Relaxed structures: amorphous Ge39Te50S11

A learned potential made each cell by melting and quenching, and DFT then relaxed it at 0 K.

A cell of the glass, with its volume free (39 Ge, 11 S and 50 Te atoms), relaxed in r2SCAN+rVV10:
100
Lattice="14.6444 0 0 0 14.6444 0 0 0 14.6444" pbc="T T T"
Ge 1.8 5.234 -0.001
Ge 10.817 5.765 0.046
Te 14.326 10.931 0.077
Te 3.148 10.496 0.822
Te 7.554 3.957 0.857
Ge 3.512 1.549 1.071
Ge 0.714 14.321 1.192
Te 12.889 3.728 1.446
Te 5.367 6.64 1.641
S 1.477 1.791 1.926
Ge 4.341 12.694 1.941
Te 11.019 9.645 2.006
Te 12.76 0.063 2.087
Ge 14.441 7.527 2.07
Te 12.083 6.306 2.425
Ge 4.497 8.945 2.45
Te 6.932 10.052 2.45
Te 1.699 5.82 2.54
Ge 7.839 7.408 2.507
Te 5.436 1.239 2.85
Ge 13.341 10.955 2.893
Te 1.863 12.808 3.263
S 14.52 9.08 3.62
Te 8.682 13.327 3.708
Te 9.985 3.362 4.139
Te 3.268 8.518 4.697
Te 12.837 0.145 4.827
Ge 7.431 11.257 4.787
Ge 3.996 1.447 4.995
S 13.886 4.025 5.024
Te 3.131 3.891 5.293
Ge 12.097 2.681 5.388
Te 6.985 6.109 5.364
S 5.363 11.832 5.45
Te 1.897 14.627 5.389
Ge 10.628 13.356 5.465
Ge 8.329 1.523 5.692
Te 12.081 11.305 5.858
Te 12.06 7.334 6.391
Ge 4.83 9.787 6.36
Ge 5.102 4.813 6.645
Te 8.68 9.901 6.61
Ge 9.214 5.212 6.822
Te 0.735 9.678 6.789
Te 5.572 0.555 6.92
Ge 13.332 5.105 6.926
Ge 6.654 8.258 7.363
Te 9.8 0.031 7.504
S 8.331 3.095 7.622
S 14.077 13.851 7.796
Ge 6.096 2.904 7.888
Te 11.892 3.149 8
Ge 2.972 10.35 7.96
Te 0.754 5.836 8.248
Te 2.437 1.622 8.541
S 3.085 12.52 8.519
Te 4.201 6.35 8.553
Ge 7.332 12.253 8.627
Ge 12.36 12.475 8.568
Ge 13.783 10.345 8.748
Te 12.059 8.28 9.003
Te 8.563 6.618 9.295
Ge 1.153 3.607 9.515
S 6.113 10.277 9.515
Ge 0.478 14.542 9.665
Ge 6.238 5.665 10.068
Te 2.839 8.931 10.197
Te 5.862 13.969 10.436
Te 5.995 3.06 10.472
Te 13.707 2.172 10.563
Te 9.274 11.866 10.561
Ge 2.367 12.801 10.706
Te 0.682 10.518 10.98
Ge 4.752 11.548 11.058
S 9.668 0.659 11.207
S 2.317 4.417 11.235
Ge 7.734 9.616 11.26
Te 13.251 13.242 11.563
Ge 3.135 2.338 11.84
Te 9.435 4.586 11.792
Te 13.49 5.551 11.8
Te 11.32 9.272 12.09
Ge 7.72 13.262 12.35
Te 5.582 6.697 12.364
Ge 11.175 14.29 12.592
Ge 9.565 2.19 12.895
Te 0.412 1.791 13.049
Te 6.326 11.005 13.223
Ge 12.398 7.276 13.411
Te 2.09 7.53 13.421
Ge 7.697 5.635 13.49
S 11.52 1.519 13.824
Ge 14.323 4.197 13.892
Te 7.423 1.46 14.226
Te 3.963 3.718 14.21
Ge 11.693 10.675 14.315
Te 3.72 14.037 14.271
Ge 14.444 8.318 14.392
Te 10.039 12.689 14.364
Te 8.853 7.734 14.572

A cell of the glass, with its volume free (39 Ge, 11 S and 50 Te atoms), relaxed in r2SCAN+rVV10:
100
Lattice="14.6086 0 0 0 14.6086 0 0 0 14.6086" pbc="T T T"
Ge 5.261 9.382 0.08
Ge 11.589 0.843 0.186
Ge 5.289 2.269 0.163
Te 6.221 11.91 0.443
Te 1.429 5.922 0.71
Te 5.801 6.009 0.652
Te 10.214 13.211 0.725
Te 3.127 0.833 0.813
Ge 14.348 13.014 0.823
S 0.002 9.472 0.99
Ge 1.963 10.441 1.038
Te 9.801 2.619 1.127
Te 9.681 6.518 1.448
Te 13.717 0.883 1.801
Ge 7.34 8.059 1.837
Ge 8.286 0.568 1.914
Ge 3.554 6.729 1.913
S 1.759 12.465 1.938
Te 3.885 9.325 2.536
Te 6.191 2.254 2.729
Ge 7.837 4.842 2.727
S 11.991 9.112 3.147
Ge 4.085 0.643 3.198
Te 1.815 3.643 3.152
Ge 11.683 2.84 3.547
Te 8.459 10.915 3.477
Ge 11.017 7.198 3.606
Te 4.785 12.816 3.779
Te 12.996 5.38 3.875
Te 9.812 0.058 4.243
Te 3.581 5.55 4.237
Te 6.899 6.897 4.256
Te 13.031 12.335 4.319
Ge 10.862 10.27 4.856
Te 2.51 1.669 4.981
Te 9.638 4.037 5.026
Te 1.095 8.767 5.079
Ge 8.443 12.629 5.357
Te 13.493 1.682 5.602
Te 9.552 7.586 5.771
Ge 6.222 13.587 5.839
Ge 0.061 10.998 5.865
Ge 8.935 1.781 6.04
Te 6.334 1.592 6.187
Ge 12.147 13.987 6.317
Te 2.029 12.746 6.408
Ge 12.96 5.365 6.591
Ge 4.12 10.538 6.601
Te 1.06 5.355 6.815
Te 6.687 9.098 6.995
Te 12.105 7.777 7.13
Te 5.596 5.21 7.435
Ge 12.461 3.025 7.583
Te 9.578 12.177 7.608
Ge 0.802 8.078 7.688
S 13.662 10.691 7.84
Te 5.313 12.621 8.094
Ge 13.601 12.956 8.231
Te 10.194 1.826 8.37
Te 3.146 9.131 8.753
S 3.055 2.581 8.88
Ge 5.508 7.569 8.853
Ge 7.446 10.948 8.882
Ge 1.417 4.078 9.137
Te 9.646 5.083 9.101
Te 1.435 13.39 9.05
Ge 4.928 3.7 9.422
Te 13.963 2.551 9.706
Te 9.697 7.852 9.781
Te 13.582 6.392 10.122
Te 6.729 1.966 10.161
Te 12.035 13.166 10.337
Te 1.82 5.906 10.992
Ge 12.577 8.9 10.964
Te 5.891 9.131 11.36
Te 4.639 5.21 11.528
S 14.553 10.161 11.485
Te 8.628 12.764 11.539
S 4.759 13.133 11.543
Ge 10.279 4.515 11.568
Ge 10.393 10.739 11.707
S 10.273 2.316 11.84
Ge 5.295 0.665 11.9
Ge 8.141 7.826 11.875
Ge 13.668 12.106 12.089
S 3.309 1.62 12.264
Ge 12.465 5.422 12.303
Ge 12.423 1.567 12.463
Ge 7.217 11.022 12.807
Te 0.838 13.739 12.948
Te 8.203 5.448 12.974
Te 2.987 10.147 13.243
S 8.882 9.448 13.381
Ge 3.503 3.608 13.479
Te 12.25 7.718 13.549
S 6.639 0.758 13.711
Ge 0.462 8.124 13.735
Ge 3.738 12.858 13.7
Te 13.509 3.679 13.856
Te 11.902 11.351 13.997

A cell of the glass, with its volume free (39 Ge, 11 S and 50 Te atoms), relaxed in r2SCAN+rVV10:
100
Lattice="14.7515 0 0 0 14.7515 0 0 0 14.7515" pbc="T T T"
S 1.091 0.73 0.222
Te 7.459 9.525 0.448
Te 12.817 3.282 0.523
Te 1.036 11.86 0.624
Te 9.447 13.478 0.917
Ge 2.322 3.938 1.201
Te 4.675 5.191 1.157
Ge 2.913 1.452 1.386
Ge 7.916 5.961 1.563
Te 10.495 6.902 1.962
Te 3.13 8.436 2.122
Ge 11.013 4.292 2.165
Te 8.579 3.445 2.342
Ge 2.537 10.941 2.548
Te 12.116 10.458 2.627
Ge 14.137 12.094 2.633
Te 13.312 14.554 2.583
S 4.608 11.776 2.669
Te 0.785 5.588 2.967
Ge 10.35 12.308 3.046
Te 5.199 3.431 3.235
Te 6.709 0.099 3.399
Te 2.301 0.108 3.608
Te 14.683 3.09 3.936
Ge 4.517 13.605 3.988
Ge 12.189 3.84 4.326
Te 8.589 10.926 4.363
Te 11.231 14.35 4.404
Te 6.664 7.172 4.531
Te 14.036 7.581 4.617
Te 0.939 11.241 4.585
Ge 7.49 13.132 5.221
Ge 5.279 5.074 5.261
Te 5.217 9.318 5.526
S 11.063 2.535 5.732
Ge 12.514 5.811 5.68
Te 9.916 6.197 5.955
Te 2.9 5.748 6.079
Te 5.175 12.716 6.399
S 8.885 14.38 6.425
Te 12.087 9.749 6.594
S 6.579 4.034 6.751
S 4.173 1.582 6.9
Ge 0.686 2.857 6.862
Te 13.701 0.603 7.539
Ge 10.273 8.173 7.549
Te 1.482 8.862 7.519
Te 2.067 13.175 7.491
Ge 10.173 12.804 7.655
Te 13.694 4.823 7.818
Ge 11.805 2.671 8.003
Ge 5.93 8.91 8.004
Ge 5.127 3.159 8.254
Ge 8.3 9.467 8.382
Ge 3.734 5.268 8.505
Ge 13.819 9.348 8.504
S 8.188 11.664 8.466
Ge 3.254 0.47 8.588
S 13.871 11.471 9.276
Te 5.725 6.732 9.406
Te 9.979 0.122 9.469
Te 4.963 10.797 9.553
Te 1.806 2.318 9.695
Ge 2.611 9.741 9.721
Ge 1.285 11.838 9.671
Te 9.753 4.685 9.777
Ge 10.669 7.164 9.795
Ge 14.473 0.519 10.082
Ge 6.631 2.291 10.19
Te 1.746 5.707 10.175
Te 5.071 14.741 10.517
Te 13.052 7.903 10.585
Te 8.683 8.554 10.922
Ge 10.305 10.902 11.045
Te 11.95 13.715 11.041
Ge 2.485 7.862 11.377
S 13.334 3.962 11.472
Te 1.147 13.56 11.577
Te 5.031 3.674 11.946
Ge 13.897 1.88 12.022
Te 8.139 12.272 12.103
Ge 9.603 3.99 12.361
Ge 3.776 1.406 12.467
Ge 6.232 9.973 12.695
Te 8.573 1.672 12.818
Te 4.594 7.401 12.916
Ge 1.376 2.021 13.179
Ge 11.899 4.454 13.152
Te 0.755 8.418 13.24
Te 12.116 0.524 13.345
S 12.174 6.649 13.261
Te 7.975 5.703 13.488
Te 11.435 10.384 13.513
Te 3.926 11.335 13.488
S 1.831 4.138 13.716
Ge 10.185 7.721 14.006
Ge 6.626 3.081 14.218
Ge 3.065 9.026 14.317
Ge 9.109 11.321 14.314
Te 5.014 0.5 14.658

A cell of the glass, with its volume free (39 Ge, 11 S and 50 Te atoms), relaxed in r2SCAN+rVV10:
100
Lattice="14.5691 0 0 0 14.5691 0 0 0 14.5691" pbc="T T T"
Te 3.001 12.894 0.104
Ge 11.152 1.771 0.323
Te 13.076 3.885 0.328
Ge 0.06 7.933 0.947
Ge 10.96 5.488 0.951
Te 2.464 9.076 0.997
Te 5.74 9.716 1.035
Te 13.697 14.418 1.388
Te 2.15 2.382 1.656
Ge 8.021 12.253 1.685
Ge 12.012 12.331 1.67
Ge 8.403 5.329 1.838
Te 5.433 5.341 1.898
Ge 4.608 11.971 1.988
S 0.952 5.935 2.08
Te 9.806 14.047 2.179
Te 12.134 7.554 2.291
Te 8.794 2.74 2.365
S 6.259 13.423 2.414
Te 12.876 3.324 3.057
Ge 4.022 3.437 3.119
Te 8.552 10.128 3.09
Ge 2.697 6.973 3.495
Ge 13.768 5.71 3.556
Te 0.652 14.419 3.683
S 5.201 1.696 3.839
Te 12.689 11.361 4.177
Te 3.153 11.787 4.174
Te 9.073 6.147 4.295
Ge 7.269 2.473 4.397
S 11.684 0.488 4.789
Te 5.356 8.098 4.85
Ge 9.842 13.789 4.783
Ge 10.131 11.282 4.893
Te 2.804 4.606 5.063
Te 1.157 8.261 5.375
Ge 13.408 13.72 5.54
Te 7.143 4.671 5.808
Ge 4.782 10.503 5.772
Ge 14.449 6.022 5.983
Te 7.992 0.56 6.064
S 6.547 11.78 6.206
Te 11.521 2.964 6.753
Te 7.321 8.011 6.834
Te 4.427 0.399 7.046
Te 0.394 1.879 6.991
Te 12.308 7.163 7.048
Te 10.005 10.187 7.236
Ge 3.295 7.461 7.292
S 1.483 12.796 7.356
Ge 4.935 3.171 7.596
Te 12.106 13.265 8.048
Te 3.607 10.037 8.062
Ge 7.473 10.8 8.08
Ge 2.058 0.282 8.216
Ge 0.826 4.856 8.285
Ge 11.667 5.022 8.327
Ge 8.797 2.769 8.362
S 14.026 10.017 8.444
Ge 14.386 12.194 8.708
Ge 12.875 1.595 8.782
Te 5.795 6.714 8.961
Te 8.187 13.287 9.141
Ge 5.92 14.542 9.269
Te 2.981 3.676 9.353
Te 1.476 7.236 9.468
Te 9.411 5.254 9.682
Te 6.362 2.48 9.953
Ge 5.869 9.266 9.971
S 10.108 1.561 10.052
Te 13.471 4.276 10.143
S 11.665 7.986 10.394
Ge 12.957 9.887 10.469
Te 11.192 11.884 10.535
Ge 2.302 14.343 10.697
Ge 3.64 6.357 10.838
Te 4.628 13.218 11.085
Te 0.264 12.8 11.212
Ge 10.737 3.451 11.343
Te 3.845 9.001 11.84
Te 8.114 9.192 11.954
Ge 0.475 9.697 12.038
Ge 9.233 0.429 12.058
Te 1.748 1.575 12.496
Te 6.675 5.835 12.513
Ge 11.801 7.905 12.624
Te 11.797 0.087 12.958
Te 14.245 7.021 13.013
Ge 6.433 11.012 13.195
S 10.349 6.3 13.341
Te 9.042 2.939 13.387
Te 2.83 5.145 13.38
Te 11.233 10.201 13.753
Ge 5.25 4.261 14.031
Te 5.858 1.712 14.083
Ge 8.214 7.424 14.075
Ge 4.299 7.544 14.122
S 8.271 12.227 14.072
Ge 3.403 0.916 14.439
Te 13.924 10.62 14.389

A cell of the glass, with its volume free (39 Ge, 11 S and 50 Te atoms), relaxed in r2SCAN+rVV10:
100
Lattice="14.6439 0 0 0 14.6439 0 0 0 14.6439" pbc="T T T"
Te 12.213 1.321 0.065
Te 11.515 8.024 0.256
S 5.792 4.626 0.41
Ge 7.01 6.448 0.438
Ge 0.006 13.347 0.49
Ge 4.18 13.579 0.564
S 13.097 4.658 0.721
Ge 3.754 5.733 0.84
Ge 2.748 3.239 1.117
Te 5.542 8.531 1.062
Te 2.206 12.162 1.335
Te 14.056 10.72 1.4
Te 4.758 1.302 1.655
Ge 10.561 12.073 1.687
Ge 9.405 3.397 1.766
Te 6.098 12.288 1.856
Te 9.004 10.052 1.951
Te 9.24 14.366 2.142
Te 8.927 6.167 2.273
Ge 14.201 4.736 2.627
Ge 11.399 1.503 2.658
Te 0.838 7.026 2.795
Te 1.019 2.637 3.034
S 7.601 2.842 3.117
Ge 12.566 11.855 3.132
Ge 5.31 8.138 3.678
Te 13.42 14.262 3.753
Ge 7.225 4.873 3.935
Te 4.653 5.604 3.885
Ge 4.811 11.749 4.073
Ge 4.794 0.481 4.247
Te 12.165 4.718 4.246
Te 3.298 9.626 4.395
Te 11.777 8.126 4.743
S 3.419 13.411 4.708
Ge 12.111 10.667 5.246
Te 7.093 0.018 5.345
Te 7.257 8.697 5.279
Te 1.26 6.467 5.442
Te 3.877 2.541 5.489
Te 6.789 11.669 5.8
Te 10.339 12.319 6.145
Ge 12.246 14.135 6.176
Te 7.989 4.958 6.365
Ge 13.837 7.833 6.355
Te 10.747 1.61 6.524
Ge 12.624 3.436 6.531
Te 14.542 10.44 6.531
Ge 1.46 0.636 6.776
Ge 5.712 6.422 6.961
Ge 5.95 2.355 7.185
Te 0.36 3.019 7.45
S 11.538 4.894 7.882
Te 14.112 13.587 7.888
Ge 12.82 6.701 8.378
Te 4.369 4.422 8.481
Te 5.001 0.14 8.643
Te 2.819 8.016 8.946
Te 10.62 8.015 8.921
Ge 1.121 10.029 8.926
Ge 4.874 9.832 9.008
Te 6.819 7.644 9.123
S 8.417 13.98 9.05
Te 2.445 1.136 9.304
Te 2.705 12.086 9.326
Te 8.096 3.047 9.622
Te 0.079 5.726 9.928
S 11.525 11.898 10.069
S 14.204 9.582 10.398
S 8.495 10.544 10.421
Te 11.3 1.209 10.546
Ge 9.416 12.598 10.451
Ge 6.979 0.555 10.572
Ge 5.92 4.27 10.594
Ge 10.685 9.867 10.743
Ge 5.835 6.646 11.422
Ge 1.008 7.989 11.395
Te 13.816 1.78 11.544
Ge 2.806 3.512 11.541
Ge 9.815 3.032 11.708
Te 5.343 9.789 11.729
S 4.975 2.688 11.846
Ge 13.616 4.358 11.947
Ge 2.435 12.298 11.966
Te 11.161 5.165 12.226
Te 0.02 12.961 12.404
Te 4.493 13.807 12.597
Te 3.388 6.116 12.659
Te 8.134 6.771 12.762
Ge 9.436 13.265 12.845
Te 2.878 9.885 12.885
Ge 10.385 9.695 13.267
Te 1.762 2.061 13.648
Te 14.097 7.788 13.682
Te 11.591 12.051 13.834
S 7.623 12.384 13.753
Te 8.167 2.554 13.866
Ge 0.276 5.163 13.998
Ge 7.938 10.073 14.004
Ge 9.825 0.568 14.305

A cell of the glass, with its volume free (39 Ge, 11 S and 50 Te atoms), relaxed in r2SCAN+rVV10:
100
Lattice="14.4127 0 0 0 14.4127 0 0 0 14.4127" pbc="T T T"
Ge 11.316 8.504 0.02
Ge 12.977 0.483 0.086
Ge 9.413 14.271 0.106
Ge 5.538 12.917 0.418
S 4.103 2.196 0.535
S 10.967 1.426 0.604
Te 2.253 5.384 0.59
Ge 3.069 13.935 0.71
Ge 12.468 11.983 0.773
Ge 10.081 5.688 0.995
Te 2.058 11.38 1.068
Ge 3.926 7.255 1.37
Te 9.096 8.122 1.422
Te 13.261 9.593 1.418
Te 9.903 12.024 1.365
Te 7.198 0.455 1.46
Te 5.933 10.598 1.736
S 13.466 13.664 1.95
Ge 3.327 3.569 2.187
Te 6.084 6.421 2.525
Te 11.087 4.185 2.968
Te 1.513 1.895 3.215
Te 2.453 8.415 3.221
Ge 3.681 11.204 3.269
Te 8.233 3.567 3.54
Ge 7.332 13.075 3.549
Ge 5.408 4.054 3.571
Te 4.738 13.932 3.567
Ge 11.015 14.194 3.672
Te 14.087 5.582 4.3
Te 0.984 12.849 4.786
Te 7.786 10.033 4.927
Te 11.475 11.697 4.905
S 10.979 7.746 4.995
Ge 0.048 3.005 5.112
Ge 4.007 7.472 5.175
S 14.167 9.156 5.181
Te 8.733 0.208 5.36
Te 12.11 1.8 5.419
Ge 11.489 5.476 5.469
Te 4.191 4.911 5.768
S 7.643 6.508 6.037
Ge 3.22 13.774 6.004
Ge 5.58 9.202 6.093
Ge 8.721 4.495 6.176
Ge 9.131 8.15 6.213
Ge 0.368 7.251 6.297
Ge 1.34 10.621 6.257
Te 4.932 1.69 6.467
Ge 9.456 12.339 6.742
Ge 12.295 9.595 6.833
Ge 13.144 13.4 6.826
Te 4.084 11.262 7.024
Ge 6.807 3.296 7.411
Te 1.17 3.192 7.51
Te 2.625 7.63 7.488
Ge 0.371 0.695 8.164
Ge 12.469 4.57 8.235
Te 14.112 11.261 8.308
Te 6.502 12.275 8.295
Te 13.218 7.243 8.414
Te 5.844 8.125 8.441
Te 9.668 9.402 8.51
S 2.418 14.046 8.549
Te 8.094 1.361 8.793
Ge 10.816 1.772 8.752
Te 11.094 13.463 8.781
Te 9.866 5.175 8.924
Ge 4.209 1.02 9.15
S 6.012 4.353 9.281
Ge 6.371 10.222 10.075
S 13.941 0.736 10.329
Ge 10.599 7.569 10.286
Ge 7.327 3.113 10.649
Te 2.74 3.151 10.57
S 4.108 11.021 10.559
Ge 4.997 13.268 10.777
Te 13.113 4.571 11.019
Ge 0.313 2.505 11.416
Te 1.293 6.008 11.394
Te 10.903 1.981 11.512
Te 4.078 7.213 11.481
Ge 9.329 4.219 11.647
Te 8.158 7.384 11.639
Te 0.796 10.074 11.605
Te 9.113 14.129 11.925
Te 6.077 1.557 12.338
Te 10.817 9.962 12.317
Te 2.66 13.724 12.415
Te 6.868 12.094 12.632
Ge 2.949 11.087 12.746
Te 5.993 5.499 12.82
Te 12.977 12.934 12.817
Ge 4.304 3.378 12.996
Te 0.366 7.93 13.208
Ge 8.279 9.452 13.363
Te 4.751 8.912 13.757
Te 0.357 2.326 14.069
S 11.791 6.338 14.05
Te 8.396 3.967 14.284
